Relaxed structures: P-3m1 CaCd2As2(0001) on F-43m ZnTe(111)B

4 cells of CaCd2As2(0001) on 4 of ZnTe(111)B, with [1-210] along [10-1]; the film is strained by −2.1% and −2.1% in the plane and +1.5% along its normal. The learned potential PET-MAD placed the film on the substrate, for up to three pairs of terminations. DFT then relaxed up to 6 Å on each side of the interface, with the rest of the substrate held and the rest of the film rigid, and the same atoms of each slab alone.

The interface (32 As, 16 Ca, 32 Cd, 28 Te and 28 Zn atoms), relaxed in r2SCAN+rVV10:
136
Lattice="8.606 0 0 -4.303 7.453 0 0 0 69.12" pbc="T T F"
Te 6.228 3.832 7.136
Zn 6.445 3.729 9.527
Zn 2.162 3.821 10.769
Zn 0.097 7.396 10.763
Zn 4.229 7.4 10.774
Te 2.164 1.238 10.991
Te 6.462 1.397 11.001
Te -0.132 4.882 10.994
Te 4.439 4.893 11.033
Zn 2.154 1.243 13.722
Zn 6.456 1.25 13.695
Zn -0.005 4.965 13.691
Zn 4.31 4.966 13.708
Te 0 2.484 14.543
Te 4.303 2.484 14.543
Te -2.151 6.211 14.543
Te 2.152 6.211 14.543
Zn 0 2.484 17.178
Zn 4.303 2.484 17.178
Zn -2.151 6.211 17.178
Zn 2.152 6.211 17.178
Te 0 0 18.056
Te 4.303 0 18.056
Te -2.151 3.726 18.056
Te 2.151 3.726 18.056
Zn 0 0 20.692
Zn 4.303 0 20.692
Zn -2.151 3.726 20.692
Zn 2.151 3.726 20.692
Te 2.152 1.242 21.57
Te 6.455 1.242 21.57
Te 0 4.969 21.57
Te 4.303 4.969 21.57
Zn 2.152 1.242 24.205
Zn 6.455 1.242 24.205
Zn 0 4.969 24.205
Zn 4.303 4.969 24.205
Te 0 2.484 25.083
Te 4.303 2.484 25.083
Te -2.151 6.211 25.083
Te 2.152 6.211 25.083
Zn -0.007 2.469 27.721
Zn 4.3 2.485 27.713
Zn -2.17 6.22 27.722
Zn 2.16 6.222 27.721
Te 8.602 0 28.581
Te -2.144 3.733 28.604
Te 2.138 3.732 28.596
Te -0.004 7.442 28.602
Zn 2.621 3.451 31.137
Zn 4.295 0.523 31.154
Zn 5.992 3.466 31.154
Zn 4.297 7.452 31.202
Te 2.084 1.211 32.262
Te 6.508 1.207 32.261
Te 4.292 5.035 32.263
Cd 2.15 1.248 35.261
Cd 6.416 1.245 35.261
Cd 4.28 4.938 35.261
Cd -0.02 4.96 35.334
As -0.014 2.472 36.047
As -2.167 6.201 36.038
As 2.138 6.2 36.046
As 4.29 2.473 36.111
Ca 2.137 3.715 37.813
Ca 6.432 3.715 37.813
Ca -0.019 7.449 37.813
Ca 4.284 7.444 37.791
As 2.128 1.233 39.558
As 6.436 1.233 39.558
As -0.021 4.961 39.561
As 4.282 4.964 39.558
Cd -0.016 2.474 40.505
Cd 4.287 2.474 40.505
Cd -2.167 6.2 40.505
Cd 2.136 6.2 40.505
Cd 2.136 1.232 42.407
Cd 6.439 1.232 42.407
Cd -0.016 4.958 42.407
Cd 4.287 4.958 42.407
As -0.016 2.474 43.379
As 4.287 2.474 43.379
As -2.167 6.2 43.379
As 2.136 6.2 43.379
Ca 2.136 3.716 45.088
Ca 6.439 3.716 45.088
Ca -0.016 7.442 45.088
Ca 4.287 7.442 45.088
As 2.136 1.231 46.798
As 6.439 1.231 46.798
As -0.015 4.958 46.798
As 4.287 4.958 46.798
Cd -0.016 2.474 47.77
Cd 4.287 2.474 47.77
Cd -2.167 6.2 47.77
Cd 2.136 6.2 47.77
Cd 2.136 1.232 49.671
Cd 6.439 1.232 49.671
Cd -0.016 4.958 49.671
Cd 4.287 4.958 49.671
As -0.016 2.474 50.643
As 4.287 2.474 50.643
As -2.167 6.2 50.643
As 2.136 6.2 50.643
Ca 2.136 3.716 52.352
Ca 6.439 3.716 52.352
Ca -0.016 7.442 52.352
Ca 4.287 7.442 52.352
As 2.136 1.231 54.062
As 6.439 1.231 54.062
As -0.015 4.958 54.062
As 4.287 4.958 54.062
Cd -0.016 2.474 55.034
Cd 4.287 2.474 55.034
Cd -2.167 6.2 55.034
Cd 2.136 6.2 55.034
Cd 2.136 1.232 56.936
Cd 6.439 1.232 56.936
Cd -0.016 4.958 56.936
Cd 4.287 4.958 56.936
As -0.016 2.473 57.883
As 4.287 2.473 57.883
As -2.168 6.2 57.883
As 2.135 6.2 57.883
Ca 2.133 3.719 59.588
Ca 6.436 3.719 59.588
Ca -0.019 7.445 59.588
Ca 4.284 7.445 59.588
As 2.133 1.229 61.41
As 6.436 1.229 61.41
As -0.018 4.955 61.41
As 4.284 4.955 61.41
Cd -0.018 2.473 62.046
Cd 4.285 2.473 62.046
Cd -2.17 6.2 62.046
Cd 2.133 6.2 62.046

The strained slab of P-3m1 CaCd2As2(0001) alone (32 As, 16 Ca and 32 Cd atoms), relaxed in r2SCAN+rVV10:
80
Lattice="8.606 0 0 -4.303 7.453 0 0 0 40.32" pbc="T T F"
Cd 2.136 1.228 6.802
Cd 6.439 1.229 6.802
Cd -0.016 4.955 6.802
Cd 4.287 4.954 6.802
As -0.012 2.469 7.47
As 4.291 2.468 7.47
As -2.164 6.195 7.47
As 2.139 6.195 7.47
Ca 2.134 3.713 9.28
Ca 6.437 3.713 9.281
Ca -0.017 7.44 9.28
Ca 4.286 7.44 9.28
As 2.13 1.232 10.989
As 6.433 1.232 10.989
As -0.021 4.958 10.989
As 4.282 4.958 10.989
Cd -0.017 2.471 11.945
Cd 4.286 2.471 11.945
Cd -2.168 6.198 11.945
Cd 2.135 6.198 11.945
Cd 2.134 1.23 13.847
Cd 6.437 1.23 13.847
Cd -0.017 4.956 13.847
Cd 4.286 4.956 13.847
As -0.017 2.472 14.819
As 4.286 2.472 14.819
As -2.168 6.198 14.819
As 2.134 6.198 14.819
Ca 2.134 3.714 16.528
Ca 6.437 3.714 16.528
Ca -0.017 7.44 16.528
Ca 4.286 7.44 16.528
As 2.135 1.229 18.238
As 6.438 1.229 18.238
As -0.017 4.956 18.238
As 4.286 4.956 18.238
Cd -0.017 2.471 19.21
Cd 4.286 2.471 19.21
Cd -2.168 6.198 19.21
Cd 2.135 6.198 19.21
Cd 2.134 1.23 21.111
Cd 6.437 1.23 21.111
Cd -0.017 4.956 21.111
Cd 4.286 4.956 21.111
As -0.017 2.472 22.083
As 4.286 2.472 22.083
As -2.168 6.198 22.083
As 2.134 6.198 22.083
Ca 2.134 3.714 23.792
Ca 6.437 3.714 23.792
Ca -0.017 7.44 23.792
Ca 4.286 7.44 23.792
As 2.135 1.229 25.502
As 6.438 1.229 25.502
As -0.017 4.956 25.502
As 4.286 4.956 25.502
Cd -0.017 2.471 26.474
Cd 4.286 2.471 26.474
Cd -2.168 6.198 26.474
Cd 2.135 6.198 26.474
Cd 2.134 1.23 28.376
Cd 6.437 1.23 28.376
Cd -0.017 4.956 28.376
Cd 4.286 4.956 28.376
As -0.018 2.471 29.323
As 4.285 2.471 29.323
As -2.169 6.198 29.323
As 2.134 6.198 29.323
Ca 2.132 3.716 31.028
Ca 6.435 3.716 31.028
Ca -0.02 7.443 31.028
Ca 4.283 7.443 31.028
As 2.132 1.227 32.85
As 6.435 1.227 32.85
As -0.02 4.953 32.85
As 4.283 4.953 32.85
Cd -0.02 2.471 33.486
Cd 4.283 2.471 33.486
Cd -2.171 6.198 33.486
Cd 2.132 6.198 33.486
